Relaxed structures: amorphous In11Sn7S82

A learned potential made each cell by melting and quenching, and DFT then relaxed it at 0 K.

A cell of the glass, with its volume free (In12S85Sn7), relaxed in r2SCAN+rVV10:
104
Lattice="13.9693 0 0 0 13.9693 0 0 0 13.9693" pbc="T T T"
S 4.007 8.465 0.144
S 10.104 2.736 0.29
S 11.96 12.761 0.477
S 10.22 7.214 0.607
S 5.366 0.824 0.755
S 7.262 10.416 0.762
S 8.357 3.343 0.978
S 1.701 1.798 1.215
S 11.946 6.418 1.163
S 3.604 5.002 1.343
S 11.374 11.025 1.377
Sn 1.385 13.263 1.459
S 3.489 12.177 1.65
S 5.47 5.767 1.771
S 0.972 9.257 2.542
S 5.462 1.765 2.585
S 8.742 4.739 2.588
S 0.592 5.558 2.78
S 6.519 12.221 3.013
S 9.034 0.446 3.108
S 5.415 8.904 3.078
S 10.607 4.405 3.222
In 3.215 10.109 3.203
In 3.28 2.902 3.327
S 13.905 13.087 3.404
S 5.289 6.91 3.474
S 11.867 8.4 3.498
S 10.891 1.143 3.623
In 12.94 10.716 3.628
S 1.09 4.083 4.12
Sn 0.208 7.532 4.287
In 4.764 13.452 4.308
S 7.493 11.296 4.568
S 10.621 2.881 4.651
S 8.229 8.06 4.651
S 2.69 0.851 4.863
S 4.715 3.782 5.314
S 3.57 11.381 5.327
S 10.975 11.569 5.295
Sn 8.343 13.489 5.295
S 2.454 7.463 5.391
In 10.326 9.105 5.371
S 8.596 6.259 5.516
In 1.4 12.575 5.534
S 0.213 10.157 5.818
S 12.697 6.386 5.942
In 2.684 5.035 6.17
S 6.194 0.272 6.255
S 10.077 0.267 6.878
In 4.016 1.887 6.983
S 13.558 13.551 6.962
S 7.375 6.558 7.217
Sn 12.508 11.281 7.358
S 13.859 5.796 7.49
S 1.87 3.15 7.737
S 10.913 8.811 7.803
S 9.182 1.798 7.858
In 2.43 8.068 7.919
S 7.535 4.848 8.21
S 3.991 6.102 8.208
S 3.163 13.642 8.189
S 9.505 10.245 8.347
S 5.221 10.475 8.288
S 3.193 10.352 8.528
S 0.119 7.491 8.632
In 0.854 0.123 9.159
S 9.399 4.881 9.224
S 0.123 10.584 9.174
S 10.661 11.698 9.158
S 5.176 2.555 9.315
S 8.397 0.91 9.557
In 3.264 4.169 9.618
S 13.552 2.171 9.803
S 6.103 9.983 10.091
In 4.428 0.345 10.234
S 9.308 6.585 10.323
S 13.952 12.113 10.481
S 3.329 7.865 10.954
S 9.443 1.495 11.185
S 11.176 0.304 11.341
S 6.273 13.08 11.307
S 6.301 6.884 11.406
S 11.734 9.33 11.383
S 2.34 9.511 11.443
S 12.219 7.345 11.523
S 5.378 11.246 11.522
S 12.775 1.534 11.582
S 0.302 7.313 11.655
S 2.42 0.231 11.78
S 5.122 5.262 11.762
S 1.953 4.182 11.897
S 8.199 6.258 12.005
S 9.188 11.595 12.368
S 10.81 4.218 12.902
Sn 2.893 2.176 13.063
Sn 3.187 6.207 13.095
S 5.325 2.333 13.335
S 2.413 9.473 13.516
Sn 10.399 9.504 13.46
S 0.818 7.237 13.609
S 7.801 8.949 13.551
S 12.485 4.894 13.719
S 13.821 12.497 13.653
S 8.156 12.184 13.927

A cell of the glass, with its volume free (In10S80Sn7), relaxed in r2SCAN+rVV10:
97
Lattice="13.5862 0 0 0 13.5862 0 0 0 13.5862" pbc="T T T"
S 10.54 11.098 0.463
S 3.787 7.231 0.711
In 6.148 8.294 0.729
S 9.452 1.111 0.769
S 5.044 3.704 0.847
Sn 13.132 8.889 1.33
S 10.907 7.544 1.431
S 1.904 10.074 1.636
S 8.561 2.536 1.864
S 13.415 1.432 2.083
S 12.275 4.551 2.126
S 7.441 6.516 2.095
S 5.717 9.737 2.82
In 5.394 5.107 2.865
S 0.059 3.313 2.961
S 7.249 13.11 3.174
S 12.369 0.221 3.303
S 4.293 0.945 3.254
In 3.372 8.754 3.308
S 10.633 4.668 3.387
S 9.852 2.808 3.484
S 9.262 9.946 3.58
S 5.247 12.797 3.568
S 12.517 9.897 3.687
S 3.159 4.02 3.777
S 1.372 7.13 3.797
In 7.43 8.216 3.912
S 10.869 8.84 4.228
S 0.309 12.94 4.498
S 6.709 3.76 4.602
S 4.879 6.994 4.765
S 8.233 12.947 4.996
Sn 4.57 2.525 5.212
S 2.666 10.346 5.262
In 2.671 5.729 5.533
In 0.746 8.766 5.599
S 8.389 7.125 5.997
S 7.81 1.021 6.095
S 2.117 1.579 6.119
S 12.851 12.229 6.073
S 11.731 2.725 6.224
In 6.374 5.564 6.428
S 6.299 10.597 6.365
S 5.876 0.862 6.781
S 10.606 4.301 6.789
S 0.786 4.541 6.944
S 12.45 8.075 7.068
S 4.332 4.153 7.234
In 4.073 9.46 7.228
S 9.922 10.031 7.19
S 11.117 1.095 7.43
S 2.437 7.502 7.441
S 12.84 0.067 7.613
S 1.574 2.8 7.561
Sn 7.718 8.983 7.646
S 7.541 4.06 8.276
S 5.804 7.566 8.311
S 10.086 11.62 8.394
S 11.328 5.268 8.463
Sn 6.072 11.939 8.517
S 3.814 11.353 8.903
S 12.971 8.411 9.006
S 7.456 0.22 9.44
S 13.011 10.431 9.424
Sn 5.387 3.328 9.515
S 8.343 5.38 9.641
Sn 1.795 6.41 9.771
S 7.403 10.24 9.868
S 3.607 1.601 10.013
S 10.175 4.564 10.026
S 11.137 10.991 10.063
S 4.205 5.301 10.407
S 0.248 1.657 10.511
S 3.1 8.458 10.679
S 13.193 3.6 10.794
In 5.64 8.619 10.776
S 7.641 13.464 11.413
S 10.831 0.803 11.466
S 6.886 2.997 11.552
S 12.837 0.459 11.83
S 3.062 2.385 11.76
S 10.265 8.469 11.937
S 1.845 11.481 11.936
S 6.929 7.004 12.208
S 3.464 12.699 12.217
S 6.299 1.21 12.291
S 10.317 2.254 12.768
S 13.394 4.258 12.763
In 5.021 5.435 12.778
S 0.493 7.571 12.788
S 5.263 10.211 12.829
Sn 2.904 9.352 13.02
S 9.153 9.668 13.007
S 1.27 5.666 13.147
S 3.038 0.781 13.239
S 10.793 6.776 13.197
S 12.357 10.737 13.356

A cell of the glass, with its volume free (In12S84Sn7), relaxed in r2SCAN+rVV10:
103
Lattice="13.7009 0 0 0 13.7009 0 0 0 13.7009" pbc="T T T"
S 10.809 3.479 0.072
S 1.457 6.362 0.097
S 2.393 0.229 0.284
In 5.433 12.247 0.321
S 4.438 7.461 0.359
S 9.476 13.034 0.467
S 4.332 0.834 0.722
In 2.9 9.511 0.8
S 0.664 3.555 0.964
S 13.502 5.365 1.101
S 10.5 8.328 1.236
S 7.559 6.165 1.415
S 7.889 12.372 1.553
S 10.539 4.478 1.789
In 6.345 8.412 1.784
S 1.882 12.86 1.944
S 4.082 4.077 2.086
S 4.874 10.57 2.215
Sn 3.118 6.477 2.415
S 12.447 1.251 2.553
S 7.403 0.407 2.813
S 9.041 3.402 2.827
S 1.863 8.567 2.929
S 10.688 7.411 2.959
S 11.092 13.584 3.31
S 8.105 9.434 3.401
S 2.044 0.536 3.513
S 5.419 3.966 3.626
S 12.047 11.853 3.621
S 12.449 2.747 4.037
S 5.005 7.158 3.991
S 3.941 0.368 4.221
S 9.124 8.023 4.294
S 9.448 4.335 4.596
S 1.808 5.421 4.553
S 6.975 13.49 4.628
In 3.736 9.302 4.658
S 2.103 11.289 4.745
S 0.287 6.725 4.864
S 7.976 5.6 5.034
S 4.439 3.596 5.365
S 12.917 12.165 5.551
S 12.912 1.99 5.819
S 0.443 10.615 5.785
S 8.812 13.453 5.812
S 1.3 2.179 6.021
S 5.412 10.533 6.077
S 12.908 5.455 6.181
Sn 3.814 5.942 6.33
S 10.496 10.146 6.309
In 3.721 12.561 6.349
S 11.187 6.467 6.392
S 2.736 8.126 6.76
S 8.589 10.333 6.915
S 1.689 0.559 7.232
Sn 7.12 4.061 7.293
S 8.324 12.357 7.407
S 5.377 0.295 7.786
S 5.876 6.311 7.763
S 11.728 9.451 7.806
S 10.372 3.326 7.877
S 11.09 7.531 8.162
In 4.372 9.459 8.196
Sn 3.559 1.982 8.436
S 2.569 5.039 8.532
S 11.677 13.197 8.471
S 2.799 11.39 8.618
S 9.185 4.71 8.857
S 1.321 6.677 9.067
S 13.534 2.769 9.368
S 12.628 4.652 9.513
S 13.372 12.707 9.517
Sn 11.306 1.66 9.589
S 5.994 3.247 9.699
S 6.283 10.436 9.651
In 4.693 12.582 9.78
In 4.724 5.522 10.052
S 8.804 1.436 10.158
S 3.857 7.933 10.475
S 13.204 10.903 10.536
S 9.67 11.247 10.539
S 0.231 5.798 10.562
S 3.167 0.798 10.694
Sn 8.073 3.741 11.094
S 7.111 6.141 11.427
S 10.567 8.335 11.47
Sn 5.447 9.315 11.649
S 6.268 13.262 11.798
In 8.761 13.259 11.793
S 11.47 1.102 12.02
In 4.911 2.017 12.043
S 10.363 10.225 12.144
S 10.159 4.722 12.24
S 3.84 4.378 12.25
S 12.439 11.018 12.387
S 3.741 10.941 12.521
S 13.452 1.056 12.553
S 0.483 2.942 12.63
S 7.074 2.829 13.227
In 8.893 7.144 13.155
S 0.971 8.224 13.242
S 7.313 9.448 13.213
In 5.853 5.11 13.58

A cell of the glass, with its volume free (In10S80Sn7), relaxed in r2SCAN+rVV10:
97
Lattice="13.496 0 0 0 13.496 0 0 0 13.496" pbc="T T T"
In 10.028 5.768 0.005
S 9.562 3.293 0.055
S 4.323 7.196 0.44
Sn 3.752 9.705 0.615
S 13.082 2.356 0.737
In 3.677 4.436 0.674
S 12.106 9.309 0.731
S 10.095 9.041 0.803
S 6.177 10.367 0.799
S 2.229 11.711 1.212
S 7.936 6.506 1.274
Sn 13.146 6.998 1.266
In 7.52 3.997 1.465
S 3.221 2.053 1.556
S 1.478 5.189 1.993
In 11.049 3.216 2.148
S 6.611 1.608 2.154
S 11.244 5.856 2.305
S 9.457 9.902 2.577
S 10.279 0.643 2.689
In 1.038 2.563 2.837
S 4.931 4.979 3.035
S 3.739 8.855 3.22
Sn 4.681 2.571 3.56
S 0.255 7.845 3.616
S 0.632 9.843 3.567
In 2.798 6.49 3.71
S 4.012 13.26 3.651
S 8.92 3.892 3.777
S 0.627 13.449 3.781
S 7.137 11.887 3.873
Sn 8.289 1.583 3.952
S 10.179 8.812 4.122
S 5.134 11.646 4.211
S 12.484 3.042 4.301
S 8.816 7.278 4.506
S 2.476 9.914 4.451
Sn 11.831 0.633 4.656
S 2.641 2.833 5.039
S 11.36 11.72 5.344
S 7.986 13.035 5.315
Sn 2.272 0.466 5.577
S 6.148 2.31 5.66
S 0.632 5.195 5.869
S 12.426 6.434 5.877
S 2.313 6.323 6.163
S 6.493 4.24 6.37
S 8.376 7.438 6.469
S 10.706 1.507 6.741
S 6.702 8.641 6.707
S 12.681 11.449 6.797
S 4.247 12.868 6.93
S 11.142 5.603 7.234
S 7.336 10.432 7.481
S 1.007 0.656 7.724
S 5.052 4.643 7.66
S 3.478 8.89 7.695
S 10.124 13.27 7.732
S 4.582 0.653 8.381
S 1.684 2.443 8.5
S 1.125 8.859 8.491
S 4.173 10.454 8.587
S 11.704 12.434 8.573
S 0 3.549 8.804
S 11.402 8.377 8.769
S 11.67 6.3 9.066
S 7.175 2.597 9.354
S 9.027 3.876 9.375
S 7.75 10.185 9.446
S 1.015 10.592 9.446
S 8.379 5.724 9.458
S 5.691 3.811 9.631
S 1.072 7.376 9.891
S 3.526 13.492 10.124
S 12.535 2.705 10.41
S 5.19 7.095 10.372
S 11.077 9.17 10.559
Sn 5.628 9.505 10.622
S 8.645 6.63 11.328
S 9.138 13.374 11.323
S 4.514 0.874 11.626
In 13.348 9.395 11.638
In 2.989 7.133 11.681
S 3.501 10.084 11.683
S 2.454 4.599 11.874
S 13.366 12.129 12.178
In 0.068 3.913 12.332
S 5.944 13.056 12.445
S 12.38 6.163 12.467
S 10.089 11.918 12.499
S 7.704 0.61 12.599
In 6.47 6.531 12.69
S 7.05 9.38 12.749
S 5.875 4.043 12.965
S 1.639 12.734 13.079
S 1.411 8.381 13.386
S 11.679 12.698 13.447

A cell of the glass, with its volume free (In12S84Sn7), relaxed in r2SCAN+rVV10:
103
Lattice="13.8477 0 0 0 13.8477 0 0 0 13.8477" pbc="T T T"
S 3.389 7.276 0.044
S 2.202 3.185 0.306
S 0.488 9.478 0.269
S 0.858 1.495 0.417
S 11.186 8.669 0.426
S 2.325 12.122 0.41
S 12.846 2.327 0.626
S 11.916 12.604 0.643
S 8.253 11.673 0.77
S 0.445 6.061 0.938
S 3.993 9.024 0.932
S 5.27 1.909 0.958
S 6.023 8.774 1.145
S 2.407 6.189 1.484
S 9.567 1.469 1.559
S 3.522 13.224 1.609
In 0.198 11.67 1.662
In 10.425 10.793 1.793
S 6.15 3.516 1.854
S 9.804 3.444 2.02
Sn 13.159 7.945 2.175
Sn 11.681 0.427 2.556
S 6.392 7.41 2.597
S 4.669 11.844 2.623
In 12.645 3.752 2.794
S 11.578 6.114 2.947
Sn 7.689 13.739 3.106
S 12.631 10.112 3.319
S 0.224 13.672 3.316
S 1.241 3.603 3.423
S 4.939 4.136 3.368
S 9.056 9.341 3.572
S 10.07 12.675 3.795
S 3.492 11.121 4.126
S 0.992 7.821 4.26
In 9.808 7.126 4.404
S 6.097 8.457 4.352
S 11.771 2.093 4.52
In 9.522 3.319 4.645
S 8.034 5.435 4.584
S 3.976 0.867 4.824
In 1.549 5.472 5.048
S 7.748 1.595 5.137
S 4.806 7.122 5.34
In 10.392 10.507 5.349
S 6.714 11.956 5.287
In 1.963 2.278 5.494
In 5.475 2.89 5.454
In 0.053 13.14 5.729
Sn 4.256 12.568 6.056
S 3.287 4.25 6.344
Sn 13.338 7.685 6.291
S 10.934 8.11 6.448
S 12.497 11.269 6.516
S 13.498 5.357 6.684
S 2.237 9.893 6.683
S 7.946 12.647 6.749
S 0.381 1.315 7.048
S 1.905 11.923 7.117
S 9.931 3.914 7.178
In 7.822 5.287 7.15
S 5.126 7.656 7.274
S 10.682 0.55 7.436
S 8.955 10.972 7.496
S 7.136 7.583 7.734
S 6.25 3.422 7.832
S 1.062 8.794 7.89
In 8.369 1.951 7.976
S 5.07 13.336 8.313
Sn 11.191 12.159 8.519
S 3.352 0.168 9.198
S 2.11 3.385 9.206
S 11.906 9.986 9.541
Sn 11.52 1.52 9.576
S 2.149 5.411 9.57
S 13.391 13.413 9.565
S 7.921 0.08 9.659
S 9.567 7.67 9.791
S 11.092 6.258 9.872
S 4.778 9.868 9.881
S 9.548 3.098 10.258
S 12.984 3.219 10.606
S 5.217 6.465 10.574
S 1.921 11.334 10.601
S 10.362 9.339 10.673
S 6.174 11.086 10.662
S 1.036 2.546 10.75
S 6.607 5.011 10.981
S 2.977 13.077 10.98
S 10.702 13.324 10.989
S 7.204 1.138 11.222
S 3.343 5.813 11.167
S 3.185 9.837 11.207
S 12.691 12.949 11.438
S 8.874 2.145 11.937
S 11.623 6.248 11.852
S 7.259 9.798 11.994
S 8.629 11.124 12.659
S 10.382 5.149 13.023
S 7.09 5.17 12.992
S 12.645 9.293 12.953
S 3.902 2.554 13.313
S 8.688 6.366 13.352

A cell of the glass, with its volume free (In10S80Sn7), relaxed in r2SCAN+rVV10:
97
Lattice="13.5389 0 0 0 13.5389 0 0 0 13.5389" pbc="T T T"
S 5.316 10.501 0.158
In 0.922 11.948 0.466
S 9.079 13.393 0.455
S 2.126 3.388 0.596
S 9.128 9.43 0.609
Sn 13.198 3.4 0.691
S 2.382 5.424 0.735
S 3.599 0.236 1.216
S 1.556 9.628 1.213
Sn 6.877 9 1.386
S 12.834 5.709 1.485
S 6.435 6.686 1.687
S 1.666 0.279 1.923
S 1.178 5.891 2.316
S 8.574 12.988 2.38
S 0.269 9.242 2.699
S 4.777 13.196 2.783
S 12.982 2.149 2.902
S 6.338 2.504 3.218
S 11.034 2.4 3.336
S 9.454 5.15 3.251
S 10.324 12.602 3.425
S 6.724 10.163 3.56
S 10.319 10.597 3.807
S 4.818 1.342 3.977
S 4.773 9.727 4.034
S 4.364 5.533 4.06
S 9.423 7.008 4.238
S 10.937 4.251 4.283
S 7.942 2.206 4.425
S 1.462 9.354 4.418
S 11.349 7.557 4.558
S 2.2 3.22 4.958
S 5.683 6.728 5.038
S 13.504 12.12 5.324
S 7.824 4.006 5.572
S 3.921 4.084 5.56
S 9.276 10.328 5.559
S 4.853 8.501 5.681
S 0.175 10.105 5.781
S 0.631 4.216 5.924
Sn 7.394 13.095 6.115
S 2.893 13.48 6.133
S 12.014 6.75 6.318
S 9.486 4.017 6.565
S 0.953 13.19 6.741
S 9.732 0.34 6.896
S 10.755 10.397 7.009
S 3.966 11.948 7.027
S 13.325 3.074 7.364
S 8.344 7.73 7.508
S 2.635 6.888 7.699
S 6.491 1.473 7.783
Sn 10.726 8.043 8.001
S 7.267 11.365 8.126
S 3.288 2.697 8.419
S 5.469 5.408 8.373
In 8.922 1.956 8.716
S 1.093 6.023 8.674
In 9.681 12.11 8.782
S 4.311 6.928 8.951
S 3.931 12.329 9.004
S 12.912 8.937 9.128
In 7.974 6.149 9.359
S 12.125 12.498 9.4
Sn 1.085 3.513 9.548
Sn 6.263 13.222 9.471
S 11.283 2.471 9.553
S 4.497 3.597 9.752
S 10.588 6.466 9.93
S 8.109 3.827 10.299
S 2.65 9.403 10.261
S 8.512 0.088 10.586
S 9.693 10.134 10.66
S 1.584 11.125 10.69
S 1.197 1.516 10.948
Sn 13.524 7.235 10.873
S 3.342 4.583 10.983
In 12.206 10.569 11.084
In 12.394 0.758 11.178
In 10.583 4.096 11.328
S 7.225 7.456 11.386
S 4.987 0.832 11.475
S 13.27 4.845 11.456
S 2.207 8.015 11.674
S 6.206 10.835 11.892
In 9.784 7.855 12.074
S 2.612 12.087 12.142
In 8.574 11.387 12.546
S 12.25 8.454 12.643
S 6.258 0.502 12.937
S 12.233 12.297 12.979
S 11.353 2.294 13.114
In 7.285 5.671 13.107
S 5.805 3.641 13.201
S 9.799 5.554 13.309
S 7.279 2.271 13.42
